Relaxed structures: Fm-3m TaC(100) on Cmcm NiB(010)

8 cells of TaC(100) on 9 of NiB(010), with [010] along [100]; the film is strained by −0.4% and −2.1% in the plane and +0.5% along its normal. The learned potential PET-MAD placed the film on the substrate, for up to three pairs of terminations. DFT then relaxed up to 6 Å on each side of the interface, with the rest of the substrate held and the rest of the film rigid, and the same atoms of each slab alone.

The interface (54 B, 48 C, 54 Ni and 48 Ta atoms), relaxed in r2SCAN+rVV10:
204
Lattice="8.7238 0 0 0 8.877 0 0 0 35.84" pbc="T T F"
Ni 0.002 0.741 6.569
Ni 2.91 0.741 6.569
Ni 5.818 0.741 6.569
Ni 0.002 3.7 6.569
Ni 2.91 3.7 6.569
Ni 5.818 3.7 6.569
Ni 0.002 6.659 6.569
Ni 2.91 6.659 6.569
Ni 5.818 6.659 6.569
B 1.454 2.22 6.979
B 4.362 2.22 6.979
B 7.27 2.22 6.979
B 1.454 5.179 6.979
B 4.362 5.179 6.979
B 7.27 5.179 6.979
B 1.454 8.138 6.979
B 4.362 8.138 6.979
B 7.27 8.138 6.979
B 1.455 0.741 8.008
B 4.363 0.741 8.008
B 7.271 0.741 8.008
B 1.455 3.7 8.008
B 4.363 3.7 8.008
B 7.271 3.7 8.008
B 1.455 6.659 8.008
B 4.363 6.659 8.008
B 7.271 6.659 8.008
Ni 2.906 2.22 8.616
Ni 5.814 2.22 8.616
Ni 8.722 2.22 8.616
Ni 2.906 5.179 8.616
Ni 5.814 5.179 8.616
Ni 8.722 5.179 8.616
Ni 2.906 8.138 8.616
Ni 5.814 8.138 8.616
Ni 8.722 8.138 8.616
Ni 1.452 0.74 10.104
Ni 4.359 0.74 10.104
Ni 7.268 0.74 10.104
Ni 1.452 3.699 10.104
Ni 4.359 3.699 10.104
Ni 7.268 3.699 10.104
Ni 1.452 6.658 10.104
Ni 4.359 6.658 10.104
Ni 7.268 6.658 10.104
B 0 2.219 10.666
B 2.908 2.219 10.666
B 5.816 2.219 10.666
B 0 5.178 10.666
B 2.908 5.178 10.666
B 5.816 5.178 10.666
B 0 8.137 10.666
B 2.908 8.137 10.666
B 5.816 8.137 10.666
B 0.007 0.735 11.647
B 5.822 3.705 11.644
B 2.915 0.746 11.677
B 5.787 0.742 11.668
B 0.003 3.696 11.696
B 2.904 3.705 11.697
B 2.896 6.642 11.693
B 0.011 6.664 11.654
B 5.808 6.654 11.674
Ni 1.461 2.217 12.248
Ni 7.275 2.223 12.222
Ni 7.318 5.173 12.229
Ni 1.494 8.128 12.238
Ni 7.251 8.138 12.198
Ni 4.35 2.251 12.266
Ni 1.435 5.181 12.262
Ni 4.351 5.164 12.261
Ni 4.323 8.133 12.269
Ni 8.72 0.659 13.661
Ni 5.78 0.783 13.698
Ni 5.885 3.734 13.671
Ni 5.85 6.608 13.685
Ni 0.029 6.718 13.682
Ni 2.908 0.785 13.768
Ni 2.907 3.718 13.799
Ni 8.715 3.71 13.784
Ni 2.854 6.601 13.792
B 7.22 8.151 14.209
B 1.477 2.192 14.295
B 7.197 2.201 14.283
B 4.412 5.145 14.34
B 1.537 8.029 14.394
B 4.101 8.125 14.41
B 4.413 2.318 14.466
B 1.313 5.24 14.584
B 7.43 5.2 14.584
B 7.255 0.662 15.214
B 1.446 0.596 15.26
B 4.293 0.774 15.31
B 7.283 6.793 15.261
B 1.599 3.666 15.386
B 5.153 3.66 15.518
B 6.913 3.672 15.451
B 4.052 6.639 15.453
Ni 8.692 2.025 15.605
Ni 5.669 8.111 15.639
B 0.071 6.165 15.653
Ni 5.729 5.601 15.926
Ni 2.64 1.994 16.021
Ni 8.682 8.244 15.992
Ni 5.918 1.854 16.089
Ni 3.512 4.505 16.103
Ni 2.035 6.579 16.115
Ni 8.628 4.282 16.264
C 1.937 1.849 18.005
Ta 6.266 4.021 17.97
C 6.285 6.247 17.964
Ta 4.096 6.372 17.959
C 8.463 8.5 18.03
C 6.284 1.821 18.065
Ta 1.912 3.99 18.11
C 4.064 4.069 18.054
C 8.451 4.056 18.121
C 1.919 6.301 18.071
Ta 8.471 6.325 18.051
C 4.105 8.506 18.119
Ta 1.946 8.561 18.07
Ta 4.124 1.776 18.175
Ta 8.448 1.788 18.188
Ta 6.286 8.515 18.186
C 6.272 4.066 20.247
C 4.099 6.287 20.244
C 8.466 1.849 20.296
C 4.102 1.85 20.309
Ta 6.287 1.88 20.334
C 1.919 4.068 20.279
Ta 4.112 4.117 20.294
Ta 8.434 4.091 20.293
Ta 6.271 6.245 20.34
Ta 1.93 6.28 20.265
C 8.464 6.282 20.264
C 1.921 8.504 20.26
C 6.282 8.497 20.302
Ta 8.476 8.473 20.337
Ta 1.921 1.859 20.351
Ta 4.092 8.466 20.357
Ta 4.103 1.838 22.521
Ta 8.456 1.844 22.502
Ta 1.915 4.046 22.503
Ta 6.277 4.079 22.536
Ta 4.103 6.291 22.526
Ta 8.456 6.282 22.51
Ta 1.916 8.52 22.519
Ta 6.283 8.487 22.5
C 1.92 1.845 22.572
C 6.276 1.845 22.568
C 4.094 4.064 22.553
C 8.464 4.066 22.565
C 1.919 6.279 22.555
C 6.281 6.285 22.572
C 4.098 8.501 22.589
C 8.46 8.498 22.566
Ta 1.917 1.843 24.806
C 4.098 1.843 24.806
Ta 6.279 1.843 24.806
C 8.46 1.843 24.806
C 1.917 4.063 24.806
Ta 4.098 4.063 24.806
C 6.279 4.063 24.806
Ta 8.46 4.063 24.806
Ta 1.917 6.282 24.806
C 4.098 6.282 24.806
Ta 6.279 6.282 24.806
C 8.46 6.282 24.806
C 1.917 8.501 24.806
Ta 4.098 8.501 24.806
C 6.279 8.501 24.806
Ta 8.46 8.501 24.806
Ta 4.097 1.845 26.984
Ta 8.459 1.845 26.984
Ta 1.916 4.064 26.984
Ta 6.278 4.064 26.984
Ta 4.097 6.283 26.984
Ta 8.459 6.283 26.984
Ta 1.916 8.503 26.984
Ta 6.278 8.503 26.984
C 1.915 1.845 27.061
C 6.277 1.845 27.061
C 4.096 4.064 27.061
C 8.457 4.064 27.061
C 1.915 6.283 27.061
C 6.277 6.283 27.061
C 4.096 8.502 27.061
C 8.457 8.502 27.061
Ta 1.92 1.849 29.127
Ta 6.282 1.849 29.127
Ta 4.101 4.068 29.127
Ta 8.463 4.068 29.127
Ta 1.92 6.287 29.127
Ta 6.282 6.287 29.127
Ta 4.101 8.506 29.127
Ta 8.463 8.506 29.127
C 4.101 1.847 29.362
C 8.463 1.847 29.362
C 1.92 4.066 29.362
C 6.282 4.066 29.362
C 4.101 6.286 29.362
C 8.463 6.286 29.362
C 1.92 8.505 29.362
C 6.282 8.505 29.362

The strained slab of Fm-3m TaC(100) alone (48 C and 48 Ta atoms), relaxed in r2SCAN+rVV10:
96
Lattice="8.7238 0 0 0 8.877 0 0 0 25.6" pbc="T T F"
C 1.899 1.837 7.124
C 6.261 1.837 7.124
C 4.08 4.057 7.124
C 8.442 4.057 7.124
C 1.899 6.276 7.124
C 6.261 6.276 7.124
C 4.08 8.495 7.124
C 8.442 8.495 7.124
Ta 4.08 1.838 7.323
Ta 8.442 1.838 7.323
Ta 1.899 4.057 7.323
Ta 6.261 4.057 7.323
Ta 4.08 6.276 7.323
Ta 8.442 6.276 7.323
Ta 1.899 8.495 7.323
Ta 6.261 8.495 7.323
C 4.08 1.837 9.4
C 8.442 1.837 9.4
C 1.899 4.056 9.4
C 6.261 4.056 9.4
C 4.08 6.276 9.4
C 8.442 6.276 9.4
C 1.899 8.495 9.4
C 6.261 8.495 9.4
Ta 1.899 1.837 9.473
Ta 6.261 1.837 9.473
Ta 4.08 4.057 9.473
Ta 8.442 4.057 9.473
Ta 1.899 6.276 9.473
Ta 6.261 6.276 9.473
Ta 4.08 8.495 9.473
Ta 8.442 8.495 9.473
Ta 4.083 1.842 11.625
Ta 8.445 1.842 11.625
Ta 1.902 4.062 11.625
Ta 6.264 4.062 11.625
Ta 4.083 6.281 11.625
Ta 8.445 6.281 11.625
Ta 1.902 8.5 11.625
Ta 6.264 8.5 11.625
C 1.902 1.842 11.694
C 6.264 1.842 11.694
C 4.083 4.062 11.694
C 8.445 4.062 11.694
C 1.902 6.281 11.694
C 6.264 6.281 11.694
C 4.083 8.5 11.694
C 8.445 8.5 11.694
Ta 1.9 1.838 13.916
C 4.081 1.838 13.916
Ta 6.262 1.838 13.916
C 8.443 1.838 13.916
C 1.9 4.057 13.916
Ta 4.081 4.057 13.916
C 6.262 4.057 13.916
Ta 8.443 4.057 13.916
Ta 1.9 6.277 13.916
C 4.081 6.277 13.916
Ta 6.262 6.277 13.916
C 8.443 6.277 13.916
C 1.9 8.496 13.916
Ta 4.081 8.496 13.916
C 6.262 8.496 13.916
Ta 8.443 8.496 13.916
Ta 4.08 1.839 16.094
Ta 8.441 1.839 16.094
Ta 1.899 4.059 16.094
Ta 6.261 4.059 16.094
Ta 4.08 6.278 16.094
Ta 8.441 6.278 16.094
Ta 1.899 8.497 16.094
Ta 6.261 8.497 16.094
C 1.897 1.839 16.172
C 6.259 1.839 16.172
C 4.078 4.059 16.172
C 8.44 4.059 16.172
C 1.897 6.278 16.172
C 6.259 6.278 16.172
C 4.078 8.497 16.172
C 8.44 8.497 16.172
Ta 1.902 1.843 18.237
Ta 6.264 1.843 18.237
Ta 4.083 4.062 18.237
Ta 8.445 4.062 18.237
Ta 1.902 6.282 18.237
Ta 6.264 6.282 18.237
Ta 4.083 8.501 18.237
Ta 8.445 8.501 18.237
C 4.083 1.842 18.472
C 8.445 1.842 18.472
C 1.903 4.061 18.472
C 6.264 4.061 18.472
C 4.083 6.28 18.472
C 8.445 6.28 18.472
C 1.903 8.499 18.472
C 6.264 8.499 18.472
